Relaxed structures from a DFT study of C on Si's site next to S on Si's site in Si (Fd-3m)

They can include metastable forms, forms that only their symmetry keeps from distorting, and reference structures, such as a clean host or a free molecule. Many lattices were held, and may come from another functional. Learned potentials proposed many of the starting structures, and made any amorphous part.

A supercell with the defect (1 C, 1 S and 214 Si atoms), relaxed in r2SCAN:
216
Lattice="16.3327 0 0 0 0 16.3327 0 -16.3327 0" pbc="T T T"
Si 0.674 -15.653 0.677
Si 6.101 -15.66 0.667
Si 11.56 -15.647 0.696
Si 3.393 -12.943 0.672
Si 8.842 -12.932 0.685
Si 14.285 -12.922 0.696
Si 0.677 -10.208 0.681
Si 6.124 -10.212 0.677
Si 11.571 -10.204 0.685
Si 3.405 -7.496 0.662
Si 8.851 -7.485 0.677
Si 14.298 -7.462 0.667
Si 0.681 -4.76 0.67
Si 6.135 -4.766 0.662
Si 11.582 -4.753 0.673
Si 3.399 -2.042 0.669
Si 8.848 -2.039 0.679
Si 14.292 -2.035 0.676
Si 4.756 -14.295 2.041
Si 15.651 -14.294 2.046
Si 2.033 -11.589 2.044
Si 7.484 -11.57 2.043
Si 4.763 -8.853 2.036
Si 10.21 -8.845 2.043
Si 15.649 -8.849 2.039
Si 2.043 -6.136 2.018
Si 7.492 -6.124 2.035
Si 12.934 -6.116 2.041
Si 4.776 -3.403 2.018
Si 10.228 -3.392 2.045
Si 15.653 -3.401 2.035
Si 2.041 -0.68 2.035
Si 7.489 -0.676 2.038
Si 12.933 -0.679 2.046
Si 10.204 -14.288 2.06
Si 12.928 -11.565 2.059
Si 3.397 -15.66 3.407
Si 8.861 -15.66 3.427
Si 14.29 -15.652 3.411
Si 0.676 -12.953 3.429
Si 6.126 -12.939 3.402
Si 11.575 -12.936 3.425
Si 3.405 -10.228 3.393
Si 8.85 -10.212 3.404
Si 14.298 -10.222 3.426
Si 0.69 -7.499 3.39
Si 6.134 -7.495 3.394
Si 11.578 -7.487 3.402
Si 3.422 -4.784 3.368
Si 8.866 -4.766 3.392
Si 14.299 -4.759 3.407
Si 6.138 -2.051 3.389
Si 0.683 -2.044 3.396
Si 11.593 -2.038 3.428
Si 15.657 -6.143 4.746
Si 2.063 -3.423 4.719
Si 4.782 -0.684 4.745
Si 2.037 -14.324 4.799
Si 7.486 -14.295 4.771
Si 12.938 -14.299 4.793
Si 4.763 -11.583 4.764
Si 10.209 -11.569 4.774
Si 15.646 -11.607 4.805
Si 2.043 -8.871 4.751
Si 7.492 -8.852 4.764
Si 12.934 -8.847 4.771
Si 4.776 -6.136 4.752
Si 10.223 -6.123 4.764
Si 7.509 -3.403 4.752
Si 12.964 -3.398 4.799
Si 10.248 -0.674 4.805
Si 15.658 -0.686 4.764
Si 6.12 -15.66 6.13
Si 3.395 -12.939 6.133
Si 8.855 -12.943 6.134
Si 0.68 -10.219 6.129
Si 6.135 -10.228 6.123
Si 11.581 -10.216 6.135
Si 3.423 -7.522 6.104
Si 8.866 -7.496 6.123
Si 14.299 -7.482 6.13
Si 0.737 -4.811 6.078
Si 6.159 -4.784 6.105
Si 11.578 -4.757 6.132
Si 3.449 -2.096 6.078
Si 8.858 -2.042 6.128
Si 0.654 -15.69 6.178
Si 11.634 -15.666 6.197
Si 14.303 -12.994 6.197
Si 14.331 -2.019 6.177
Si 15.729 -3.464 7.427
Si 2.098 -0.754 7.429
Si 4.728 -14.324 7.491
Si 10.223 -14.294 7.5
Si 2.033 -11.581 7.495
Si 7.483 -11.589 7.494
Si 12.933 -11.584 7.501
Si 4.776 -8.87 7.484
Si 15.652 -8.853 7.487
Si 10.228 -8.843 7.494
Si 2.064 -6.17 7.463
Si 7.509 -6.136 7.484
Si 12.964 -6.09 7.49
Si 4.809 -3.423 7.464
Si 10.22 -3.394 7.494
Si 7.493 -0.68 7.486
Si 15.628 -14.392 7.616
Si 13.035 -0.659 7.616
S 0.818 -2.182 8.709
Si 3.398 -10.219 8.847
Si 0.683 -7.493 8.844
Si 6.137 -7.499 8.837
Si 3.449 -4.811 8.79
Si 8.857 -4.76 8.847
Si 6.132 -2.044 8.844
Si 3.35 -15.69 8.874
Si 8.851 -15.653 8.853
Si 6.099 -12.953 8.852
Si 0.673 -12.945 8.854
Si 11.563 -12.926 8.867
Si 8.846 -10.208 8.85
Si 14.292 -10.213 8.854
Si 11.592 -7.461 8.852
Si 14.329 -4.713 8.872
Si 11.583 -2.035 8.852
Si 14.416 -15.777 9.177
Si 2.1 -3.464 10.131
Si 1.911 -14.392 10.232
Si 7.481 -14.294 10.209
Si 12.922 -14.285 10.229
Si 4.723 -11.607 10.214
Si 10.201 -11.562 10.218
Si 15.642 -11.58 10.218
Si 2.04 -8.853 10.208
Si 7.488 -8.849 10.211
Si 12.933 -8.843 10.209
Si 4.782 -6.142 10.204
Si 10.248 -6.083 10.213
Si 15.657 -6.125 10.203
Si 7.492 -3.401 10.207
Si 13.034 -3.269 10.228
Si 4.763 -0.686 10.202
Si 10.219 -0.67 10.217
C 15.299 -0.32 10.562
Si 0.35 -15.777 11.444
Si 14.417 -1.71 11.443
Si 0.655 -4.713 11.531
Si 3.351 -2.019 11.529
Si 6.116 -15.652 11.57
Si 11.555 -15.628 11.594
Si 3.33 -12.994 11.557
Si 8.831 -12.922 11.575
Si 14.265 -12.918 11.595
Si 0.674 -10.213 11.568
Si 6.101 -10.222 11.562
Si 11.56 -10.194 11.575
Si 3.397 -7.482 11.561
Si 8.861 -7.462 11.562
Si 14.29 -7.479 11.57
Si 6.12 -4.759 11.562
Si 11.634 -4.691 11.555
Si 8.851 -2.035 11.568
Si 15.633 -3.269 12.826
Si 1.912 -0.66 12.825
Si 4.735 -14.299 12.922
Si 10.186 -14.278 12.943
Si 15.631 -14.285 12.938
Si 2.026 -11.584 12.927
Si 7.468 -11.565 12.932
Si 12.918 -11.548 12.943
Si 4.756 -8.847 12.926
Si 10.205 -8.828 12.933
Si 15.651 -8.843 12.928
Si 2.037 -6.089 12.896
Si 7.486 -6.116 12.926
Si 12.939 -6.095 12.921
Si 4.728 -3.398 12.896
Si 10.224 -3.386 12.926
Si 7.482 -0.679 12.927
Si 12.924 -0.659 12.936
Si 3.33 -15.666 14.226
Si 14.305 -4.691 14.226
Si 8.831 -15.647 14.3
Si 14.266 -15.628 14.305
Si 0.66 -12.926 14.297
Si 6.102 -12.936 14.286
Si 11.559 -12.921 14.301
Si 3.392 -10.216 14.279
Si 8.842 -10.204 14.289
Si 14.284 -10.193 14.301
Si 0.676 -7.461 14.268
Si 6.126 -7.487 14.283
Si 11.574 -7.463 14.286
Si 3.395 -4.757 14.282
Si 8.854 -4.753 14.279
Si 0.675 -2.035 14.277
Si 6.099 -2.038 14.267
Si 11.566 -2.02 14.294
Si 2.027 -14.294 15.637
Si 2.033 -8.843 15.632
Si 4.763 -6.124 15.637
Si 15.647 -6.083 15.612
Si 2.033 -3.394 15.64
Si 7.482 -3.392 15.632
Si 12.934 -3.385 15.636
Si 4.723 -0.674 15.612
Si 15.643 -0.67 15.641
Si 7.468 -14.288 15.656
Si 12.917 -14.278 15.674
Si 4.754 -11.569 15.651
Si 10.202 -11.562 15.658
Si 15.642 -11.562 15.659
Si 7.484 -8.845 15.651
Si 12.927 -8.828 15.656
Si 10.209 -6.113 15.651
Si 10.203 -0.67 15.657
